Relaxed structures: P-1 Te3SeO8(001) on Pm-3m RbAu(110)

3 cells of Te3SeO8(001) on 4 of RbAu(110), with [010] along [1-11]; the film is strained by +2.3% and −3.1% in the plane and −0.2% along its normal. The learned potential PET-MAD placed the film on the substrate, for up to three pairs of terminations. DFT then relaxed up to 6 Å on each side of the interface, with the rest of the substrate held and the rest of the film rigid, and the same atoms of each slab alone.

The interface (32 Au, 96 O, 32 Rb, 12 Se and 36 Te atoms), relaxed in r2SCAN+rVV10:
208
Lattice="4.0465 5.7226 0 -12.1395 5.7226 0 0 0 57.6" pbc="T T F"
Rb -4.05 2.87 7.016
Rb -0.003 2.87 7.016
Rb -8.096 8.593 7.016
Rb -4.05 8.593 7.016
Au -10.124 5.735 7.198
Au -6.077 5.735 7.198
Au -2.031 5.735 7.198
Au 2.016 5.735 7.198
Rb -0.003 0.004 9.948
Au -6.072 2.867 9.869
Au -2.025 2.867 9.869
Au 2.021 2.867 9.869
Rb -8.096 5.726 9.948
Rb -4.049 5.726 9.948
Rb -0.003 5.726 9.948
Au -6.072 8.59 9.869
Rb -4.046 2.861 12.753
Rb 0 2.861 12.753
Au -10.116 5.723 12.753
Au -6.07 5.723 12.753
Au -2.023 5.723 12.753
Au 2.023 5.723 12.753
Rb -8.093 8.584 12.753
Rb -4.047 8.584 12.753
Rb 0 0 15.614
Au -6.07 2.861 15.614
Au -2.023 2.861 15.614
Au 2.023 2.861 15.614
Rb -8.093 5.723 15.614
Rb -4.046 5.723 15.614
Rb 0 5.723 15.614
Au -6.07 8.584 15.614
Rb -4.046 2.861 18.476
Rb 0 2.861 18.476
Au -10.116 5.723 18.476
Au -6.07 5.723 18.476
Au -2.023 5.723 18.476
Au 2.023 5.723 18.476
Rb -8.093 8.584 18.476
Rb -4.047 8.584 18.476
Rb 0 0 21.337
Au -6.07 2.861 21.337
Au -2.023 2.861 21.337
Au 2.023 2.861 21.337
Rb -8.093 5.723 21.337
Rb -4.046 5.723 21.337
Rb 0 5.723 21.337
Au -6.07 8.584 21.337
Rb -3.958 8.852 23.998
Rb 0.124 3.201 24.106
Rb -7.968 8.328 24.224
Rb -3.911 2.745 24.311
Au -10.346 5.758 24.342
Au -2.348 5.867 24.498
Au -5.435 5.814 24.62
Au 3.022 5.867 25.066
Au -10.976 7.099 26.78
Au -2.453 7.783 26.77
Rb 0.173 5.658 26.907
Au -5.417 7.693 26.87
Au -1.468 2.436 27
Rb -7.995 5.236 26.976
Rb -8.024 9.76 27.793
Rb -4.051 4.741 27.882
O -7.078 4.363 29.622
O -0.259 6.107 29.716
O -9.829 8.279 29.744
Se -9.994 6.56 29.849
Se -3.296 8.399 29.87
Se -0.606 4.44 29.991
O -2.273 4.478 30.374
O -11.582 6.322 30.411
O -4.905 8.385 30.546
Te -3.849 2.072 31.038
O -4.788 5.317 31.035
Te -6.584 6.016 31.047
O -2.069 1.394 31.132
O -7.51 9.094 31.057
Te 2.862 4.055 31.16
O -9.077 6.287 31.303
O -2.329 8.127 31.261
O 0.14 4.189 31.5
Te -0.44 1.465 32.322
Te -3.202 5.298 32.277
Te -5.863 9.165 32.287
O -3.541 3.445 32.533
O -7.187 4.885 32.481
O -0.472 6.763 32.508
O -6.238 7.302 32.561
O -9.907 8.681 32.577
O 3.293 5.34 32.654
Te -6.498 3.475 33.675
Te 0.206 5.343 33.709
Te -9.179 7.248 33.726
O -4.249 8.546 33.7
O -1.606 4.745 33.808
O -10.989 6.627 33.777
O -1.655 1.693 33.871
O -4.397 5.489 33.863
O -7.069 9.275 33.912
O -6.659 4.699 35.139
O 0.085 6.607 35.139
O -9.357 8.514 35.139
Te -1.844 2.924 35.324
O -0.011 3.508 35.26
O -9.453 5.415 35.26
Te -4.542 6.739 35.324
O -2.709 7.323 35.26
Te -7.239 10.554 35.324
O -4.874 2.926 36.408
O 1.87 4.833 36.408
O -7.572 6.741 36.408
O -1.085 1.483 36.479
O -3.783 5.298 36.479
O -6.48 9.114 36.479
Te 1.584 2.985 36.713
Te -7.857 4.892 36.713
Te -1.113 6.8 36.713
O -1.826 3.942 37.612
O -11.268 5.849 37.612
O -4.523 7.756 37.612
Te -4.444 4.222 37.918
O -6.218 4.971 37.908
Te 2.3 6.129 37.918
O 0.526 6.879 37.908
Te -7.142 8.037 37.918
O -8.916 8.787 37.908
O 0.622 3.854 38.56
O -8.82 5.761 38.56
O -2.076 7.669 38.56
Se -0.996 3.696 39.087
Se -10.438 5.603 39.087
Se -3.694 7.511 39.087
O -1.229 2.008 39.317
O -3.927 5.823 39.317
O -6.625 9.639 39.317
O -4.153 3.284 40.854
O 2.591 5.191 40.854
O -6.851 7.099 40.854
Se 2.362 3.502 41.079
Se -7.079 5.409 41.079
Se -0.335 7.317 41.079
O 0.742 3.348 41.602
O -8.7 5.255 41.602
O -1.956 7.163 41.602
Te -0.93 1.069 42.252
O -1.858 4.129 42.265
Te -3.628 4.885 42.252
O -11.3 6.037 42.265
O -4.555 7.944 42.265
Te -6.326 8.7 42.252
O -6.257 5.165 42.557
O 0.487 7.073 42.557
O -8.955 8.98 42.557
Te -0.213 4.215 43.456
Te -9.655 6.123 43.456
Te -2.911 8.03 43.456
O -4.294 3.812 43.691
O 2.45 5.719 43.691
O -6.992 7.627 43.691
O -0.502 2.367 43.761
O -3.2 6.182 43.761
O -5.898 9.998 43.761
Te -3.533 2.367 44.847
Te -6.231 6.182 44.847
Te -8.928 9.997 44.847
O 1.375 3.705 44.915
O -8.067 5.612 44.915
O -1.323 7.52 44.915
O -1.406 4.405 45.032
O -10.848 6.313 45.032
O -4.104 8.22 45.032
O -3.696 3.648 46.274
O 3.048 5.556 46.274
O -6.394 7.463 46.274
O -6.528 4.402 46.444
O 0.216 6.31 46.444
O -9.225 8.217 46.444
Te 1.112 1.833 46.481
Te -1.586 5.648 46.481
Te -4.283 9.463 46.481
O -1.873 1.855 47.576
O -4.571 5.67 47.576
O -7.269 9.485 47.576
O -0.861 4.245 47.673
O -10.303 6.152 47.673
O -3.558 8.06 47.673
Te -4.906 3.81 47.869
Te 1.838 5.718 47.869
Te -7.604 7.625 47.869
O 1.05 2.905 48.838
O -8.391 4.812 48.838
O -1.647 6.72 48.838
Te -1.523 3.158 49.122
O -3.292 3.88 49.104
O 3.452 5.788 49.104
Te -4.221 6.973 49.122
O -5.989 7.695 49.104
Te -6.919 10.788 49.122
O -5.878 4.641 49.707
O 0.866 6.549 49.707
O -8.575 8.457 49.707
Se -7.495 4.519 50.248
Se -0.751 6.426 50.248
Se -10.193 8.334 50.248
O -0.957 4.744 50.484
O -10.399 6.651 50.484
O -3.655 8.559 50.484

The strained slab of P-1 Te3SeO8(001) alone (96 O, 12 Se and 36 Te atoms), relaxed in r2SCAN+rVV10:
144
Lattice="4.0465 5.7226 0 -12.1395 5.7226 0 0 0 34.56" pbc="T T F"
O -7.13 4.408 6.906
O -0.386 6.315 6.905
O -9.829 8.223 6.905
Se -0.575 4.628 7.116
Se -10.018 6.536 7.117
Se -3.272 8.442 7.117
O -2.183 4.475 7.675
O -11.626 6.383 7.675
O -4.88 8.291 7.676
O -2.093 1.432 8.287
Te -3.849 2.168 8.26
O -4.791 5.247 8.288
Te -6.547 5.984 8.26
O -7.489 9.062 8.289
Te -9.245 9.798 8.261
O 0.332 4.332 8.521
O -9.11 6.24 8.521
O -2.365 8.147 8.521
Te -0.475 1.511 9.496
Te -3.173 5.326 9.495
Te -5.87 9.142 9.496
O -7.205 4.904 9.708
O -0.461 6.811 9.708
O -9.903 8.718 9.709
O -3.495 3.473 9.79
O 3.249 5.381 9.791
O -6.194 7.289 9.791
Te -6.504 3.495 10.892
O -1.558 4.758 10.943
Te 0.241 5.403 10.892
O -11 6.666 10.943
Te -9.202 7.31 10.893
O -4.255 8.573 10.943
O -1.67 1.688 11.09
O -4.368 5.504 11.089
O -7.067 9.319 11.089
O -6.658 4.73 12.337
O 0.086 6.637 12.337
O -9.355 8.545 12.337
Te -1.842 2.955 12.521
O -0.009 3.538 12.458
O -9.451 5.446 12.458
Te -4.54 6.77 12.521
O -2.707 7.354 12.458
Te -7.238 10.585 12.521
O -4.873 2.956 13.605
O 1.871 4.864 13.605
O -7.57 6.771 13.605
O -1.083 1.514 13.677
O -3.781 5.329 13.677
O -6.479 9.144 13.677
Te 1.586 3.015 13.91
Te -7.856 4.923 13.91
Te -1.112 6.83 13.91
O -1.824 3.972 14.81
O -11.266 5.88 14.81
O -4.522 7.787 14.81
Te -4.443 4.252 15.116
O -6.217 5.002 15.106
Te 2.301 6.16 15.116
O 0.527 6.91 15.106
Te -7.141 8.067 15.116
O -8.915 8.817 15.106
O 0.623 3.884 15.758
O -8.819 5.792 15.758
O -2.074 7.699 15.758
Se -0.995 3.726 16.285
Se -10.437 5.634 16.285
Se -3.693 7.541 16.285
O -1.228 2.039 16.515
O -3.925 5.854 16.515
O -6.623 9.669 16.515
O -4.151 3.314 18.052
O 2.593 5.222 18.052
O -6.849 7.129 18.052
Se 2.364 3.532 18.277
Se -7.078 5.44 18.277
Se -0.334 7.347 18.277
O 0.743 3.378 18.799
O -8.699 5.286 18.799
O -1.955 7.193 18.799
Te -0.929 1.1 19.45
Te -3.627 4.915 19.45
Te -6.324 8.73 19.45
O -1.856 4.16 19.463
O -11.298 6.067 19.463
O -4.554 7.975 19.463
O -6.256 5.196 19.754
O 0.489 7.103 19.754
O -8.953 9.011 19.754
Te -0.212 4.246 20.654
Te -9.653 6.154 20.654
Te -2.909 8.061 20.654
O -4.293 3.842 20.889
O 2.451 5.75 20.889
O -6.991 7.657 20.889
O -0.501 2.398 20.959
O -3.198 6.213 20.959
O -5.896 10.028 20.959
Te -3.532 2.398 22.044
Te -6.229 6.213 22.044
Te -8.927 10.028 22.044
O 1.376 3.736 22.113
O -8.066 5.643 22.113
O -1.321 7.551 22.113
O -1.405 4.436 22.23
O -10.847 6.343 22.23
O -4.102 8.251 22.23
O -3.695 3.679 23.471
O 3.049 5.586 23.471
O -6.393 7.494 23.471
O -6.526 4.433 23.642
O 0.218 6.34 23.642
O -9.224 8.248 23.642
Te 1.113 1.864 23.678
Te -1.584 5.679 23.678
Te -4.282 9.494 23.678
O -1.872 1.886 24.774
O -4.57 5.701 24.774
O -7.267 9.516 24.774
O -0.859 4.275 24.87
O -10.301 6.183 24.87
O -3.557 8.09 24.87
Te -4.905 3.841 25.067
Te 1.839 5.748 25.067
Te -7.602 7.656 25.067
O 1.052 2.935 26.036
O -8.39 4.843 26.036
O -1.646 6.75 26.036
Te -1.522 3.189 26.319
O -3.29 3.911 26.302
O 3.454 5.818 26.302
Te -4.22 7.004 26.319
O -5.988 7.726 26.302
Te -6.917 10.819 26.319
O -5.876 4.672 26.905
O 0.868 6.58 26.905
O -8.574 8.487 26.905
Se -7.493 4.55 27.446
Se -0.749 6.457 27.446
Se -10.191 8.365 27.446
O -0.956 4.774 27.681
O -10.397 6.682 27.681
O -3.653 8.589 27.681
